Relaxed structures: I41/amd Sn(101) on Fm-3m LaH2(111)

4 cells of Sn(101) on 6 of LaH2(111), with [10-1] along [1-21]; the film is strained by +4.1% and +2.7% in the plane and −3.1% along its normal. The learned potential PET-MAD placed the film on the substrate, for up to three pairs of terminations. DFT then relaxed up to 6 Å on each side of the interface, with the rest of the substrate held and the rest of the film rigid, and the same atoms of each slab alone.

The strained slab of I41/amd Sn(101) alone (Sn40), relaxed in r2SCAN+rVV10:
40
Lattice="0 6.9207 0 -11.9871 0 0 0 0 24" pbc="T T F"
Sn -10.512 1.716 6.474
Sn -4.518 1.717 6.474
Sn -7.515 5.177 6.474
Sn -1.522 5.177 6.474
Sn -7.515 2.202 6.695
Sn -1.521 2.202 6.695
Sn -10.511 5.662 6.695
Sn -4.518 5.662 6.695
Sn -7.513 0.105 8.997
Sn -1.52 0.105 8.997
Sn -10.51 3.565 8.997
Sn -4.517 3.565 8.997
Sn -10.51 0.433 9.386
Sn -4.516 0.433 9.387
Sn -7.513 3.894 9.387
Sn -1.52 3.894 9.386
Sn -7.51 1.736 11.677
Sn -1.517 1.736 11.677
Sn -10.507 5.196 11.677
Sn -4.513 5.196 11.677
Sn -10.509 2.153 12.302
Sn -4.516 2.153 12.302
Sn -7.513 5.613 12.302
Sn -1.519 5.613 12.302
Sn -7.511 3.443 14.51
Sn -1.518 3.443 14.51
Sn -10.508 6.903 14.51
Sn -4.515 6.903 14.51
Sn -7.511 0.328 14.948
Sn -1.517 0.328 14.948
Sn -10.507 3.788 14.948
Sn -4.514 3.788 14.948
Sn -10.503 1.609 17.129
Sn -4.51 1.609 17.129
Sn -7.506 5.069 17.129
Sn -1.513 5.069 17.129
Sn -7.508 2.111 17.444
Sn -1.515 2.111 17.444
Sn -10.505 5.572 17.444
Sn -4.512 5.572 17.444
